Relaxed structures from a DFT study of these cases:
- a Ga dangling bond (backed by three As) with added F near the interface of Al2O3 on In0.5Ga0.5As(110)
- a Ga dangling bond (backed by three As) near the interface of Al2O3 on In0.5Ga0.5As(110)

They can include metastable forms and reference structures, such as a clean host or a free molecule. Learned potentials proposed many of the starting structures, and made any amorphous part.

A periodic cell (Al60As54FGa30H4In24O90, charge +1), relaxed in r2SCAN:
263
Lattice="11.849 0 0 0 12.4576 0 0.4713 -0.3127 30.4117" pbc="T T T"
As 1.666 4.134 0.122
As 1.628 8.228 0.154
As 7.357 8.268 0.164
As 1.649 12.445 0.285
As 7.816 4.152 0.42
Ga 3.1 6.198 0.468
Ga 9.073 1.908 0.621
Ga 8.895 6.461 0.646
Ga 8.933 10.037 0.71
Ga 2.782 2.105 0.829
Ga 2.739 10.295 0.766
As 7.73 12.288 0.779
H 8.536 12.307 2.063
In 0.234 4.134 2.325
In 0.28 8.226 2.401
In 6.061 8.211 2.446
In 6.123 4.174 2.478
As 10.449 6.204 2.54
In 0.182 12.368 2.461
As 10.491 2.035 2.606
As 4.468 2.123 2.605
As 4.435 6.166 2.571
As 4.402 10.25 2.571
As 10.462 10.253 2.613
In 5.831 12.389 2.645
As 7.671 8.246 4.546
Ga 8.96 1.99 4.581
As 1.716 4.126 4.558
As 7.674 4.113 4.6
Ga 3.124 6.19 4.641
Ga 9.065 6.186 4.619
As 1.752 8.242 4.587
Ga 9.022 10.316 4.623
As 1.743 12.407 4.598
As 7.591 12.376 4.614
Ga 3.077 2.055 4.669
Ga 3.092 10.325 4.663
In 11.83 3.986 6.502
In 0.149 8.241 6.642
In 0.127 12.379 6.65
In 6.083 -0.033 6.744
As 10.279 1.918 6.665
As 4.48 2.049 6.724
In 6.108 4.109 6.713
As 4.525 6.205 6.68
As 10.402 6.162 6.719
In 6.122 8.287 6.65
As 10.379 10.305 6.69
As 4.488 10.351 6.697
As 7.649 -0.074 8.832
As 1.684 -0.012 8.773
Ga 3.191 1.938 8.819
Ga 9.002 1.99 8.807
As 1.308 3.518 8.769
As 7.683 4.088 8.801
F 1.933 5.323 8.76
Ga 9.042 6.165 8.798
Ga 3.366 6.671 8.761
As 7.682 8.242 8.765
As 1.712 8.446 8.75
Ga 9.037 10.322 8.768
Ga 3.123 10.441 8.75
As 4.513 6.199 10.843
As 4.495 10.347 10.789
As 10.367 10.302 10.839
In 11.974 -0.082 10.897
In 6.067 -0.029 10.93
As 10.274 1.922 10.942
As 4.468 2.038 10.92
In 6.09 4.096 10.881
As 10.407 6.156 10.873
In 12.007 8.248 10.872
In 6.11 8.277 10.868
In 11.844 3.974 11.041
As 1.769 -0.087 12.935
Ga 3.107 6.197 12.874
As 1.766 8.271 12.919
Ga 3.176 10.33 12.861
Ga 8.932 10.349 12.864
Ga 3.119 2 13.027
Ga 8.932 1.995 13.035
As 1.779 4.093 12.95
As 7.608 4.108 13.019
Ga 9.015 6.161 12.958
As 7.643 8.228 12.971
As 7.568 -0.047 13.056
In 11.86 -0.112 14.882
As 10.275 10.293 14.865
As 4.567 10.372 14.881
As 10.454 2.041 14.996
As 4.38 6.156 14.976
As 10.434 6.162 14.996
In 6.008 8.204 15.05
In 11.937 8.317 14.95
In 6.014 4.085 15.145
In 12.047 4.095 15.053
As 4.457 2 15.158
In 6.206 -0.024 15.344
Ga 2.615 6.454 16.693
Ga 3.007 10.3 16.74
As 1.621 -0.088 16.922
Ga 8.913 10.266 16.927
Ga 2.803 2.038 17.025
As 7.93 3.827 16.992
Ga 9.018 6.02 17.018
As 7.575 8.062 17.17
As 1.37 8.476 17.152
Ga 9.62 1.743 17.341
As 1.508 4.261 17.323
As 7.807 -0.023 17.448
H 3.976 10.415 17.983
H 7.146 3.999 18.277
O 3.591 6.638 18.327
O 10.327 9.99 18.279
O 10.83 2.828 18.459
O 3.4 1.449 18.896
O 9.974 5.545 18.855
O 10.472 0.495 19.011
O 4.982 4.061 19.138
Al 11.346 4.446 19.108
Al 10.975 11.346 19.2
Al 2.102 0.138 19.291
Al 3.795 5.282 19.406
Al 3.86 7.844 19.582
Al 7.035 8.438 19.618
O 5.161 9.022 19.576
Al 9.736 9.099 19.717
O 8.044 9.868 19.677
O 0.785 11.182 19.725
O 8.758 7.657 19.869
Al 11.171 1.826 19.968
Al 4.022 2.679 19.994
O 6.26 11.558 20.068
O 2.773 4.082 20.232
O 3.193 11.275 20.246
O 1.106 1.36 20.273
Al 8.995 6.024 20.253
O 2.289 8.361 20.345
Al 4.849 10.607 20.333
O 5.931 2.29 20.414
Al 6.242 4.007 20.4
O 0.699 5.692 20.405
O 7.344 5.38 20.534
O 4.517 6.497 20.529
Al 1.875 10.104 20.534
O 10.937 3.603 20.746
O 11.28 8.54 20.657
Al 6.307 0.666 20.764
O 10.065 10.747 20.754
Al 8.089 11.19 20.763
Al 0.778 7.388 20.892
O 8.04 0.518 21.104
O 6.693 7.94 21.39
Al 1.656 4.608 21.497
Al 5.935 6.314 21.611
O 10.663 1.179 21.682
O 3.545 2.141 21.677
Al 1.856 1.779 21.804
O 5.443 4.492 21.921
O 9.819 5.928 21.872
Al 11.167 9.949 21.971
O 5.232 0.402 22.082
O 4.966 10.174 22.104
Al 9.004 1.398 22.231
Al 10.2 4.195 22.249
O 1.176 9.963 22.151
O 7.75 10.475 22.393
O 1.135 3.195 22.528
Al 6.447 9.246 22.548
O 8.735 3.133 22.607
O 2.618 5.437 22.717
O 0.56 7.073 22.704
O 1.411 0.491 22.964
Al 4.815 1.965 23.002
Al 10.619 7.148 23.003
Al 11.463 0.414 23.059
O 5.191 6.589 23.178
O 10.407 8.876 23.172
Al 4.747 11.594 23.241
Al 4.318 5.023 23.344
O 11.023 11.236 23.297
O 8.927 0.428 23.712
O 11.124 4.382 23.727
Al 1.952 9.658 23.713
O 2.882 8.177 23.825
O 6.442 1.956 23.893
Al 1.954 6.616 23.915
Al 7.945 11.375 23.95
Al 7.585 3.294 24.111
O 4.266 3.41 24.051
O 3.196 10.888 24.136
O 4.083 0.728 24.168
O 6.125 8.734 24.183
O 6.245 11.674 24.195
Al 0.459 2.99 24.308
O 11.172 1.553 24.367
Al 4.518 7.648 24.406
Al 2.339 0.558 24.492
O 10.117 6.712 24.626
Al 10.702 10.03 24.597
O 6.916 4.75 24.651
O 3.589 6.024 24.914
O 0.683 9.672 24.909
O 2.053 2.231 24.969
O 8.849 10.258 24.957
Al 9.497 1.27 25.229
Al 5.994 0.658 25.277
O 8.813 2.912 25.348
Al 11.223 5.333 25.267
O 0.897 6.394 25.39
Al 3.687 2.785 25.587
O 12.079 3.837 25.867
Al 6.544 8.512 25.9
O 2.047 -0.208 26.045
O 7.711 0.459 25.963
Al 3.318 11.018 25.973
O 7.514 7.014 26.071
O 4.811 8.179 26.13
Al 9.264 7.032 26.158
O 5.017 1.805 26.346
Al 6.842 5.312 26.283
O 4.921 11.465 26.317
O 10.762 10.321 26.372
Al 3.775 5.608 26.645
O 2.987 3.985 26.745
O 10.187 5.647 26.765
O 2.511 9.705 26.826
Al 0.645 9.945 26.765
Al 8.971 10.098 26.786
O 10.08 1.409 26.88
O 7.124 9.819 26.933
O 5.367 5.433 27.082
Al 1.176 6.817 27.138
Al 8.976 3.049 27.151
Al 1.316 3.669 27.259
O 9.441 8.37 27.288
O 2.893 6.959 27.438
O 7.726 4.31 27.479
Al 3.728 8.564 27.522
O 12.141 8.275 27.58
Al 7.911 0.338 27.729
Al 5.745 10.733 27.703
Al 1.754 0.319 27.817
O 0.94 1.974 27.82
O 0.735 5.273 27.952
O 0.493 11.457 27.961
O 9.067 11.465 27.983
Al 4.958 1.215 28.091
O 3.387 0.565 28.249
Al 11.082 1.854 28.237
O 6.274 -0.123 28.308
O 8.028 1.991 28.27
O 10.395 3.501 28.317
Al 10.849 5.205 28.35
O 4.721 9.584 28.499
Al 10.66 8.251 28.618
Al 6.939 3.326 28.847
Al 10.718 11.479 28.778
O 5.419 2.574 29.044
O 10.507 6.602 29.355
O 10.695 0.709 29.502
O 10.581 9.811 29.489
H 4.663 5.893 29.753

A periodic cell (Al60As54FGa30H4In24O90, charge +1), relaxed in r2SCAN:
263
Lattice="11.849 0 0 0 12.4576 0 0.4713 -0.3127 30.4117" pbc="T T T"
As 1.668 4.139 0.069
As 1.633 8.22 0.154
As 7.344 8.262 0.151
As 1.642 12.423 0.264
As 7.819 4.152 0.415
Ga 3.113 6.193 0.449
Ga 9.067 1.908 0.614
Ga 8.893 6.468 0.635
Ga 2.781 2.096 0.741
Ga 8.926 10.021 0.699
Ga 2.757 10.286 0.736
As 7.739 12.278 0.78
H 8.559 12.297 2.055
In 0.227 4.141 2.27
In 0.307 8.217 2.415
In 6.073 8.201 2.443
In 0.161 12.343 2.425
As 4.47 2.112 2.516
In 6.125 4.173 2.47
As 10.452 6.215 2.524
As 10.509 2.031 2.58
As 4.441 6.163 2.558
As 4.415 10.243 2.555
As 10.455 10.228 2.603
In 5.834 12.388 2.627
Ga 3.007 1.981 4.506
As 1.674 4.11 4.493
As 7.643 -0.029 4.583
Ga 9.072 2.045 4.619
As 7.721 4.114 4.564
Ga 3.153 6.133 4.644
Ga 9.082 6.201 4.613
As 1.764 8.204 4.61
As 7.656 8.252 4.561
Ga 3.074 10.296 4.618
Ga 9.041 10.297 4.627
As 1.695 12.347 4.569
In 0.144 -0.047 6.685
As 10.398 2.024 6.708
As 4.262 2.215 6.721
F 3.336 3.793 6.691
In 0.163 4.097 6.657
In 6.223 4.133 6.703
As 4.524 6.198 6.718
As 10.396 6.169 6.708
In 0.137 8.245 6.666
In 6.104 8.285 6.68
As 10.388 10.335 6.696
As 4.434 10.391 6.704
In 6.336 12.15 6.779
Ga 9.086 2.052 8.82
As 1.669 4.089 8.828
As 7.701 4.097 8.847
Ga 3.095 6.148 8.767
Ga 9.057 6.184 8.806
As 1.728 8.235 8.751
As 7.677 8.258 8.778
Ga 3.08 10.311 8.8
Ga 9.062 10.311 8.788
As 1.684 12.356 8.807
As 7.706 -0.021 8.923
Ga 3.009 1.966 8.947
As 4.463 6.156 10.817
As 4.49 10.302 10.803
In 11.968 -0.06 10.915
As 10.377 2.02 10.927
In 6.055 4.086 10.91
In 11.973 4.091 10.946
As 10.388 6.181 10.9
In 6.07 8.215 10.861
In 12.003 8.25 10.864
As 10.372 10.318 10.86
In 6.021 -0.049 10.968
As 4.439 2.017 10.953
As 1.769 -0.096 12.949
Ga 3.122 6.161 12.886
As 1.767 8.246 12.918
Ga 3.162 10.31 12.876
Ga 8.913 10.337 12.866
As 7.597 -0.025 13.038
Ga 8.979 2.025 13.002
As 1.768 4.087 12.986
As 7.609 4.103 13.023
Ga 8.999 6.166 12.976
As 7.614 8.22 12.965
Ga 3.111 2.001 13.066
In 11.852 -0.12 14.886
In 11.941 8.316 14.949
As 10.267 10.283 14.864
As 4.576 10.384 14.88
As 10.453 2.038 14.999
As 4.385 6.158 14.991
As 10.43 6.165 15.007
In 12.037 4.094 15.071
In 6.002 8.209 15.058
As 4.46 2.001 15.181
In 6.016 4.086 15.153
In 6.224 -0.013 15.33
Ga 2.614 6.46 16.698
Ga 3.019 10.318 16.742
As 1.615 -0.082 16.927
Ga 8.911 10.263 16.928
Ga 2.799 2.042 17.035
As 7.929 3.827 17.002
Ga 9.016 6.021 17.025
As 1.38 8.492 17.149
As 7.572 8.062 17.175
Ga 9.611 1.746 17.342
As 1.504 4.268 17.337
As 7.806 -0.026 17.447
H 3.989 10.44 17.984
H 7.15 3.993 18.291
O 3.585 6.641 18.334
O 10.324 9.989 18.282
O 10.823 2.827 18.461
O 3.397 1.449 18.903
O 9.973 5.547 18.861
O 10.468 0.495 19.016
O 4.976 4.064 19.141
Al 11.343 4.445 19.107
Al 10.972 11.346 19.201
Al 2.099 0.139 19.294
Al 3.787 5.283 19.409
Al 3.856 7.845 19.588
Al 7.031 8.439 19.62
O 5.156 9.024 19.58
Al 9.732 9.1 19.72
O 8.039 9.869 19.681
O 0.78 11.183 19.729
O 8.754 7.658 19.876
Al 11.169 1.826 19.969
Al 4.019 2.681 19.998
O 6.256 11.56 20.069
O 2.77 4.081 20.24
O 3.188 11.277 20.25
O 1.103 1.361 20.277
Al 8.992 6.025 20.257
Al 4.845 10.609 20.332
O 5.928 2.293 20.416
Al 6.238 4.01 20.399
O 0.698 5.697 20.413
O 2.286 8.364 20.351
O 7.34 5.384 20.539
O 4.512 6.496 20.534
Al 1.871 10.107 20.537
O 10.939 3.604 20.748
O 11.275 8.542 20.662
Al 6.304 0.669 20.763
O 10.06 10.749 20.757
Al 8.085 11.193 20.764
Al 0.775 7.392 20.897
O 8.038 0.521 21.103
O 6.688 7.942 21.393
Al 1.651 4.61 21.502
Al 5.931 6.316 21.614
O 10.661 1.182 21.685
O 3.542 2.141 21.681
Al 1.853 1.781 21.806
O 5.439 4.493 21.924
O 9.818 5.929 21.876
Al 11.162 9.953 21.972
O 5.235 0.407 22.085
O 4.962 10.179 22.105
Al 9.002 1.4 22.23
O 1.171 9.967 22.153
Al 10.201 4.196 22.25
O 7.744 10.479 22.395
O 1.133 3.196 22.534
Al 6.441 9.249 22.549
O 8.735 3.136 22.607
O 2.613 5.439 22.722
O 0.557 7.079 22.709
O 1.41 0.492 22.967
Al 4.813 1.971 23.001
Al 10.616 7.151 23.003
Al 11.462 0.416 23.06
O 5.188 6.591 23.182
O 10.403 8.879 23.176
Al 4.746 11.599 23.241
Al 4.314 5.025 23.345
O 11.017 11.239 23.3
O 8.921 0.431 23.713
O 11.121 4.382 23.731
Al 1.948 9.662 23.713
O 2.878 8.181 23.829
O 6.441 1.963 23.893
Al 1.95 6.62 23.917
Al 7.94 11.378 23.95
Al 7.586 3.3 24.108
O 4.263 3.414 24.055
O 3.192 10.892 24.135
O 4.084 0.732 24.17
O 6.119 8.739 24.185
O 6.24 11.677 24.202
Al 0.458 2.991 24.314
O 11.17 1.554 24.371
Al 4.513 7.651 24.409
Al 2.34 0.559 24.494
O 10.115 6.714 24.626
Al 10.697 10.033 24.598
O 6.917 4.755 24.651
O 3.585 6.028 24.918
O 0.68 9.679 24.911
O 2.051 2.231 24.972
O 8.842 10.262 24.96
Al 9.495 1.273 25.227
Al 5.996 0.67 25.27
O 8.811 2.915 25.348
Al 11.222 5.334 25.269
O 0.894 6.398 25.392
Al 3.683 2.788 25.589
O 12.08 3.839 25.873
Al 6.54 8.516 25.901
O 2.051 -0.205 26.05
O 7.707 0.465 25.964
Al 3.314 11.014 25.97
O 7.508 7.017 26.071
O 4.807 8.184 26.135
Al 9.258 7.033 26.154
O 5.017 1.809 26.346
Al 6.838 5.315 26.282
O 4.912 11.462 26.329
O 10.756 10.32 26.375
Al 3.771 5.611 26.647
O 2.984 3.988 26.748
O 10.178 5.646 26.764
O 2.507 9.705 26.829
Al 0.641 9.948 26.765
Al 8.965 10.099 26.787
O 10.073 1.408 26.88
O 7.118 9.819 26.938
Al 8.971 3.05 27.15
O 5.364 5.435 27.083
Al 1.173 6.822 27.137
Al 1.316 3.672 27.271
O 9.435 8.37 27.287
O 2.89 6.961 27.442
O 7.721 4.312 27.479
Al 3.725 8.566 27.527
O 12.139 8.278 27.581
Al 7.907 0.34 27.727
Al 5.74 10.733 27.709
Al 1.753 0.322 27.818
O 0.933 1.972 27.819
O 0.728 5.281 27.952
O 0.487 11.461 27.955
O 9.061 11.466 27.983
Al 4.96 1.219 28.087
Al 11.077 1.854 28.233
O 6.271 -0.121 28.312
O 3.381 0.592 28.261
O 8.023 1.993 28.271
O 10.391 3.502 28.316
Al 10.843 5.206 28.346
O 4.713 9.586 28.512
Al 10.656 8.252 28.612
Al 6.936 3.329 28.846
Al 10.714 11.48 28.773
O 5.417 2.575 29.048
O 10.502 6.604 29.352
O 10.69 0.709 29.501
O 10.578 9.81 29.486
H 4.676 5.902 29.736

A periodic cell (Al60As54FGa30H4In24O90, charge +1), relaxed in HSE06:
263
Lattice="11.849 0 0 0 12.4576 0 0.4713 -0.3127 30.4117" pbc="T T T"
As 1.668 4.139 0.142
As 1.644 8.226 0.176
As 7.362 8.257 0.163
As 1.647 12.45 0.293
As 7.818 4.132 0.42
Ga 3.116 6.194 0.481
Ga 9.081 1.901 0.624
Ga 8.903 6.45 0.637
Ga 8.95 10.019 0.706
Ga 2.738 10.305 0.793
As 7.759 12.275 0.819
Ga 2.781 2.107 0.854
H 8.588 12.286 2.09
In 0.243 4.127 2.34
In 0.291 8.212 2.413
In 6.056 8.225 2.433
In 6.134 4.162 2.485
As 10.453 6.195 2.535
In 0.184 12.36 2.465
As 10.509 2.031 2.61
As 4.474 2.121 2.628
As 4.461 6.164 2.577
As 10.478 10.238 2.614
As 4.42 10.27 2.582
In 5.861 12.403 2.675
As 7.628 8.269 4.541
Ga 9.035 2.016 4.63
As 1.721 4.109 4.57
As 7.68 4.101 4.605
Ga 3.144 6.155 4.644
Ga 9.005 6.216 4.57
As 1.757 8.213 4.599
Ga 9.031 10.313 4.623
As 1.746 12.377 4.598
As 7.642 12.393 4.631
Ga 3.073 2.019 4.686
Ga 3.101 10.292 4.67
In 11.83 4.201 6.507
In 0.122 8.278 6.63
In 0.17 -0.044 6.67
As 4.532 1.976 6.712
As 10.407 2.022 6.715
In 6.113 4.079 6.713
As 4.503 6.141 6.706
As 10.295 6.271 6.67
In 6.097 8.223 6.662
As 4.498 10.291 6.705
As 10.391 10.359 6.692
In 6.125 12.35 6.74
As 7.68 -0.049 8.834
Ga 3.402 1.526 8.827
Ga 9.051 2.024 8.8
F 2.025 2.933 8.762
As 7.686 4.092 8.797
As 1.302 4.671 8.768
Ga 9.002 6.2 8.8
Ga 3.174 6.284 8.763
As 1.672 8.233 8.752
As 7.654 8.268 8.769
Ga 3.127 10.218 8.757
Ga 9.043 10.336 8.77
As 1.728 12.229 8.78
As 4.491 6.145 10.823
As 4.505 10.297 10.796
As 10.377 10.355 10.842
In 6.107 -0.09 10.937
In 12.014 -0.048 10.889
As 4.512 1.978 10.945
As 10.401 2.025 10.883
In 6.09 4.076 10.869
As 10.308 6.262 10.922
In 6.084 8.223 10.866
In 11.979 8.287 10.885
In 11.848 4.185 11.039
As 1.783 4.083 12.947
Ga 3.123 6.172 12.876
As 1.768 8.25 12.911
Ga 3.181 10.308 12.868
Ga 8.94 10.347 12.868
As 1.762 -0.111 12.951
As 7.62 -0.024 13.04
Ga 3.11 1.967 13.031
Ga 9.003 2.026 12.971
As 7.612 4.102 12.998
Ga 8.959 6.196 13.004
As 7.599 8.251 12.984
In 11.853 -0.118 14.899
In 11.95 8.31 14.944
As 10.285 10.28 14.872
As 4.585 10.397 14.882
As 10.467 2.047 14.976
In 12.052 4.097 15.047
As 4.393 6.159 14.981
As 10.436 6.164 15.003
In 6.014 4.081 15.111
In 5.995 8.223 15.072
As 4.458 2.003 15.155
In 6.234 -0.001 15.32
Ga 2.62 6.45 16.697
Ga 3.022 10.309 16.739
As 1.631 -0.085 16.92
Ga 8.923 10.268 16.937
Ga 2.804 2.042 17.032
As 7.91 3.846 16.967
Ga 9.015 6.032 17.024
As 1.385 8.483 17.139
As 7.574 8.076 17.179
Ga 9.583 1.784 17.303
As 1.493 4.26 17.324
As 7.814 -0.011 17.438
H 3.984 10.413 17.994
H 7.103 3.995 18.238
O 3.588 6.633 18.335
O 10.323 9.985 18.296
O 10.796 2.815 18.453
O 3.39 1.455 18.9
O 9.956 5.54 18.855
O 10.468 0.479 19.03
O 4.977 4.06 19.148
Al 11.318 4.429 19.096
Al 10.971 11.339 19.218
Al 2.093 0.137 19.294
Al 3.795 5.284 19.416
Al 3.854 7.846 19.581
Al 7.029 8.442 19.627
O 5.155 9.025 19.584
Al 9.728 9.101 19.732
O 8.038 9.87 19.691
O 0.783 11.176 19.728
O 8.751 7.658 19.875
Al 11.158 1.815 19.961
Al 4.013 2.682 20
O 6.255 11.564 20.074
O 2.769 4.085 20.232
O 3.188 11.271 20.245
O 1.097 1.358 20.273
Al 8.986 6.025 20.257
O 2.283 8.361 20.341
Al 4.845 10.61 20.338
O 5.925 2.294 20.425
Al 6.23 4.01 20.412
O 0.699 5.699 20.412
O 7.336 5.379 20.539
O 4.514 6.502 20.528
Al 1.872 10.101 20.534
O 10.926 3.599 20.735
O 11.273 8.534 20.67
Al 6.301 0.67 20.773
O 10.06 10.735 20.768
Al 8.079 11.191 20.776
Al 0.775 7.39 20.899
O 8.032 0.517 21.116
O 6.686 7.943 21.396
Al 1.65 4.614 21.494
Al 5.926 6.319 21.612
O 10.656 1.187 21.686
O 3.534 2.143 21.678
Al 1.844 1.785 21.8
O 5.432 4.502 21.922
O 9.816 5.925 21.871
Al 11.17 9.942 21.979
O 5.22 0.406 22.082
O 4.963 10.181 22.109
Al 9.001 1.401 22.234
Al 10.199 4.192 22.242
O 1.177 9.956 22.151
O 7.741 10.478 22.403
O 1.127 3.201 22.52
O 8.733 3.133 22.609
Al 6.439 9.25 22.553
O 2.61 5.437 22.718
O 0.559 7.073 22.707
O 1.401 0.502 22.964
Al 4.805 1.966 23
Al 10.62 7.146 23.001
Al 11.454 0.417 23.057
O 5.181 6.588 23.178
O 10.415 8.874 23.186
Al 4.742 11.6 23.243
Al 4.306 5.025 23.34
O 11.029 11.236 23.297
O 8.929 0.43 23.712
O 11.121 4.38 23.719
Al 1.949 9.662 23.717
O 2.874 8.179 23.83
O 6.434 1.959 23.889
Al 1.951 6.617 23.914
O 4.261 3.412 24.046
Al 7.94 11.383 23.957
Al 7.582 3.29 24.112
O 3.188 10.896 24.133
O 4.075 0.731 24.165
O 6.118 8.727 24.183
O 6.24 11.681 24.192
Al 0.454 2.989 24.296
O 11.167 1.556 24.364
Al 4.509 7.646 24.403
Al 2.332 0.563 24.487
O 10.112 6.702 24.618
Al 10.706 10.037 24.599
O 6.918 4.742 24.657
O 3.58 6.024 24.908
O 0.683 9.684 24.912
O 2.048 2.235 24.962
O 8.857 10.274 24.957
Al 9.495 1.275 25.223
Al 5.988 0.664 25.269
O 8.806 2.909 25.349
Al 11.222 5.331 25.257
O 0.892 6.392 25.386
Al 3.682 2.784 25.577
O 12.076 3.836 25.853
Al 6.538 8.495 25.897
O 2.041 -0.201 26.04
O 7.704 0.46 25.952
Al 3.309 11.027 25.971
O 7.51 7.001 26.069
Al 9.259 7.021 26.146
O 4.806 8.166 26.123
O 5.004 1.799 26.339
Al 6.836 5.3 26.285
O 4.915 11.461 26.308
O 10.762 10.311 26.377
Al 3.769 5.609 26.637
O 2.982 3.984 26.735
O 10.184 5.64 26.751
O 2.509 9.709 26.82
Al 0.645 9.944 26.765
Al 8.969 10.09 26.778
O 10.074 1.405 26.873
O 7.123 9.807 26.917
O 5.358 5.429 27.073
Al 1.171 6.812 27.132
Al 8.966 3.038 27.15
Al 1.312 3.664 27.239
O 9.438 8.361 27.271
O 2.886 6.96 27.43
O 7.712 4.292 27.482
Al 3.724 8.563 27.508
O 12.143 8.27 27.576
Al 7.905 0.33 27.714
Al 5.744 10.723 27.682
Al 1.749 0.32 27.812
O 0.934 1.975 27.816
O 0.733 5.263 27.941
O 0.491 11.458 27.954
O 9.06 11.459 27.97
Al 4.951 1.197 28.079
O 3.381 0.548 28.246
Al 11.075 1.85 28.227
O 6.272 -0.136 28.293
O 8.03 1.975 28.269
O 10.389 3.497 28.306
Al 10.847 5.198 28.331
O 4.725 9.574 28.477
Al 10.654 8.245 28.6
Al 6.938 3.301 28.848
Al 10.711 11.474 28.76
O 5.422 2.547 29.035
O 10.503 6.594 29.335
O 10.688 0.703 29.489
O 10.574 9.805 29.471
H 4.676 5.889 29.758
